Relaxed structures from a DFT study of F on O's site in amorphous In-Ga-Zn oxide (In:Ga:Zn = 3:1:1)

They can include metastable forms and reference structures, such as a clean host or a free molecule. Learned potentials proposed many of the starting structures, and made any amorphous part.

A periodic cell (FGa14In42O97Zn14, charge +1), relaxed in r2SCAN:
168
Lattice="12.9995 0 0 0 12.9995 0 0 0 12.9995" pbc="T T T"
O 5.409 8.409 0.041
O 12.498 2.343 0.149
O 2.424 2.441 0.138
O 5.015 5.543 0.131
In 0.812 4.037 0.361
In 1.689 11.318 0.417
In 9.002 4.639 0.62
O 8.971 12.437 0.644
O 9.749 2.642 0.702
O 8.673 9.46 0.738
O 8.125 6.738 0.793
In 12.735 8.838 0.837
Zn 3.788 1.187 0.879
In 5.564 3.839 1.114
O 3.569 10.389 1.076
O 11.366 10.751 1.114
Ga 5.25 11.203 1.108
Zn 6.954 8.542 1.263
O 2.427 4.826 1.363
O 0.237 6.861 1.414
O 10.924 7.874 1.589
O 0.99 0.019 1.745
Zn 4.89 6.712 1.717
O 4.872 12.86 1.714
O 3.091 7.718 1.844
In 11.418 2.381 1.911
O 7.417 4.109 1.964
O 0.873 10.183 2.034
O 12.464 4.35 2.101
Ga 1.833 6.375 2.13
O 6.502 10.366 2.14
O 4.485 2.47 2.315
Ga 11.59 6.175 2.282
Ga 9.076 0.003 2.352
O 9.912 5.275 2.432
In 10.002 9.686 2.426
O 10.869 0.457 2.599
In 12.358 11.865 2.636
O 6.337 7.458 2.853
O 7.754 1.158 2.956
O 4.753 5.135 2.962
In 8.267 6.524 2.961
In 2.752 9.625 3
In 3.058 3.875 3.225
In 5.575 0.9 3.372
In 8.268 3.17 3.519
O 9.079 11.43 3.481
In 1.81 0.47 3.705
O 9.122 8.304 3.737
O 1.478 2.593 3.844
O 1.592 5.556 3.795
O 10.963 2.956 3.896
O 11.623 10.21 3.995
O 11.793 6.605 4.077
In 7.149 10.86 4.06
O 2.389 11.441 4.103
In 12.917 3.979 4.201
O 7.629 5.135 4.548
Zn 5.86 8.314 4.489
O 1.542 8.683 4.481
O 4.289 9.513 4.498
O 3.717 0.866 4.584
O 0.044 12.642 4.563
F 6.194 2.709 4.68
O 5.856 12.296 4.66
In 5.51 5.219 4.892
In 0.58 6.896 5.081
Zn 10.391 11.283 5.113
In 10.694 8.107 5.166
Ga 10.485 1.881 5.307
In 0.637 10.428 5.341
O 8.737 2.473 5.406
O 3.699 4.122 5.41
O 6.926 9.502 5.533
In 3.998 11.646 5.473
O 10.282 0.097 5.902
O 5.124 7.047 5.857
O 0.048 4.849 6.114
In 3.322 8.419 6.06
In 3.324 2.164 6.184
Zn 8.762 5.011 6.157
O 11.982 2.227 6.335
O 9.414 6.89 6.327
O 9.874 9.791 6.292
Ga 7.049 2.282 6.377
O 12.427 8.159 6.454
In 12.782 0.28 6.625
O 2.03 6.896 6.577
Zn 8.212 8.712 6.634
O 2.426 10.267 6.616
O 1.888 0.68 6.696
O 12.4 11.222 6.852
O 7.367 0.606 7.068
O 5.226 2.138 7.182
O 7.361 3.913 7.225
In 2.792 5.08 7.208
Ga 9.111 0.142 7.346
Ga 11.95 3.898 7.259
O 10.145 4.221 7.303
O 4.486 11.854 7.506
O 2.389 3.151 7.96
O 4.707 5.307 7.997
In 5.66 7.132 8.145
In 10.943 10.376 8.097
In 0.235 7.251 8.156
O 7.596 7.678 8.163
O 3.962 8.414 8.239
In 5.592 0.389 8.353
Zn 5.645 3.756 8.419
In 9.669 6.85 8.39
O 9.325 11.712 8.46
O 9.596 1.4 8.65
In 3.172 10.484 8.553
O 12.761 0.62 8.763
In 1.955 1.105 8.752
In 8.81 3.346 8.83
O 1.707 5.905 8.922
O 12.434 3.636 9.015
O 9.879 8.854 9.043
O 11.595 6.448 9.138
O 1.174 8.746 9.306
O 1.98 12.022 9.408
Zn 11.466 1.808 9.519
O 6.795 2.839 9.646
O 9.011 5.278 9.585
Zn 2.706 7.54 9.569
O 3.998 0.984 9.759
In 1.371 4.103 9.907
Zn 0.14 12.077 9.939
O 6.693 12.528 9.882
O 6.689 9.572 10.033
O 11.875 10.686 10.003
Ga 8.516 9.36 10.106
In 8.799 12.812 10.213
O 5.874 6.449 10.431
O 4.143 10.665 10.504
O 1.538 2.044 10.611
In 11.327 4.925 10.614
O 10.366 3.009 10.686
O 3.472 4.343 10.679
Ga 5.914 11.088 10.679
Zn 0.037 9.188 10.774
Zn 3.321 12.383 10.798
In 7.812 5.863 11.132
O 10.67 0.271 11.279
In 3.593 2.4 11.308
O 3.308 7.223 11.329
O 8.312 7.899 11.264
Zn 6.162 8.219 11.331
O 8.985 10.855 11.273
Ga 4.389 5.74 11.428
Ga 6.891 2.529 11.452
O 0.239 4.817 11.539
O 8.205 1.298 11.588
In 11.121 11.262 12.03
O 0.174 12.118 12.031
Ga 9.932 1.81 12.078
O 11.541 8.941 12.053
O 7.488 4.134 12.179
O 10.114 5.738 12.151
O 1.373 9.392 12.397
In 0.93 1.023 12.548
O 5.348 2.347 12.48
O 6.287 11.229 12.52
O 2.856 12.88 12.548
In 9.803 7.776 12.78
In 3.318 8.625 12.826
Ga 8.084 11.043 12.983

A periodic cell (FGa14In42O97Zn14, charge +1), relaxed in HSE06:
168
Lattice="12.9995 0 0 0 12.9995 0 0 0 12.9995" pbc="T T T"
O 2.446 2.436 0.103
O 4.98 5.535 0.13
O 5.391 8.398 0.067
O 12.545 2.322 0.199
In 0.812 4.023 0.362
In 1.678 11.309 0.428
In 8.995 4.654 0.63
O 8.931 12.454 0.648
O 9.781 2.676 0.675
Zn 3.806 1.183 0.841
O 8.133 6.744 0.834
In 12.729 8.844 0.844
O 8.675 9.465 0.767
In 5.549 3.835 1.08
O 3.554 10.373 1.088
O 11.363 10.771 1.11
Ga 5.238 11.18 1.103
Zn 6.95 8.541 1.288
O 2.403 4.809 1.379
O 0.237 6.88 1.421
O 10.929 7.879 1.589
Zn 4.895 6.713 1.719
O 4.866 12.845 1.684
O 0.991 0.002 1.763
In 11.409 2.401 1.914
O 7.397 4.078 1.925
O 3.077 7.707 1.863
O 0.868 10.175 2.033
O 12.466 4.375 2.084
Ga 1.817 6.362 2.133
O 6.47 10.351 2.157
O 4.501 2.468 2.294
Ga 11.591 6.18 2.29
O 9.91 5.278 2.437
In 10.025 9.684 2.441
Ga 9.063 12.996 2.352
O 10.845 0.473 2.59
In 12.339 11.894 2.631
O 7.712 1.128 2.946
O 6.341 7.443 2.88
O 4.746 5.132 2.959
In 8.279 6.53 2.981
In 2.72 9.615 3.011
In 3.082 3.867 3.218
In 5.541 0.87 3.343
In 8.118 3.139 3.514
O 9.068 11.42 3.469
In 1.808 0.477 3.703
O 9.161 8.288 3.744
O 1.521 2.598 3.828
O 1.592 5.566 3.804
O 11.143 2.903 3.922
O 11.629 10.272 3.965
In 7.149 10.877 4.042
O 11.807 6.629 4.074
O 2.387 11.446 4.101
In 12.977 3.99 4.171
O 7.588 5.122 4.534
Zn 5.836 8.337 4.496
O 1.505 8.714 4.522
O 4.248 9.503 4.507
O 3.707 0.866 4.578
O 5.834 12.282 4.628
O 0.061 12.661 4.577
F 6.187 2.657 4.683
In 5.483 5.275 4.877
In 0.577 6.896 5.1
Zn 10.387 11.27 5.117
In 10.679 8.053 5.203
Ga 10.506 1.866 5.283
O 8.761 2.487 5.342
In 0.66 10.495 5.322
O 3.724 4.122 5.412
O 6.944 9.518 5.499
In 4.002 11.639 5.452
O 10.245 0.089 5.874
O 5.108 7.069 5.866
O 0.036 4.815 6.093
Zn 8.757 4.986 6.141
In 3.289 8.432 6.077
In 3.347 2.166 6.183
O 9.382 6.866 6.345
O 9.902 9.766 6.299
O 11.922 2.166 6.428
Ga 7.071 2.262 6.365
O 12.385 8.051 6.493
In 12.806 0.276 6.646
O 2.052 6.87 6.558
Zn 8.201 8.741 6.644
O 2.448 10.299 6.622
O 1.896 0.707 6.708
O 12.402 11.22 6.845
O 7.388 0.603 7.061
O 5.244 2.126 7.178
O 7.383 3.879 7.206
Ga 11.943 3.876 7.244
In 2.821 5.081 7.218
Ga 9.131 0.148 7.35
O 10.144 4.209 7.301
O 4.528 11.885 7.465
O 2.425 3.155 7.95
O 4.726 5.324 8.003
In 5.642 7.156 8.146
In 10.947 10.376 8.106
In 0.187 7.184 8.187
O 7.567 7.696 8.156
O 3.948 8.438 8.244
In 5.613 0.398 8.354
Zn 5.672 3.76 8.382
In 9.64 6.856 8.398
In 3.253 10.543 8.522
O 9.355 11.727 8.465
O 9.596 1.402 8.66
O 12.787 0.609 8.777
In 1.968 1.113 8.752
In 8.821 3.348 8.82
O 1.701 5.89 8.908
O 12.445 3.646 9.002
O 9.86 8.859 9.036
O 11.544 6.431 9.178
O 1.087 8.672 9.322
O 2.006 12.025 9.387
Zn 11.483 1.825 9.482
O 6.815 2.869 9.641
O 8.96 5.282 9.555
Zn 2.667 7.567 9.573
O 4.011 0.998 9.756
In 1.362 4.104 9.904
Zn 0.167 12.058 9.938
O 6.722 12.535 9.868
O 11.876 10.688 10.008
Ga 8.53 9.355 10.142
O 6.71 9.576 10.067
In 8.82 12.816 10.217
O 5.873 6.461 10.447
O 4.187 10.718 10.457
O 1.551 2.052 10.598
In 11.325 4.92 10.638
O 10.384 3.016 10.676
O 3.453 4.366 10.684
Ga 5.951 11.104 10.682
Zn -0.001 9.159 10.791
Zn 3.322 12.399 10.797
In 7.81 5.865 11.114
O 10.66 0.266 11.3
In 3.6 2.428 11.279
O 3.321 7.257 11.322
O 8.315 7.891 11.288
O 8.996 10.858 11.286
Ga 6.906 2.554 11.44
Ga 4.379 5.76 11.424
Zn 6.154 8.223 11.353
O 0.233 4.792 11.543
O 8.212 1.319 11.568
In 11.135 11.27 12.032
O 0.183 12.124 12.034
Ga 9.931 1.821 12.064
O 10.089 5.741 12.145
O 11.52 8.946 12.078
O 7.493 4.157 12.176
O 5.351 2.366 12.446
O 1.369 9.386 12.415
In 0.951 1.018 12.543
O 6.295 11.21 12.526
O 2.84 12.855 12.552
In 9.792 7.771 12.807
In 3.296 8.602 12.864
Ga 8.094 11.037 12.993
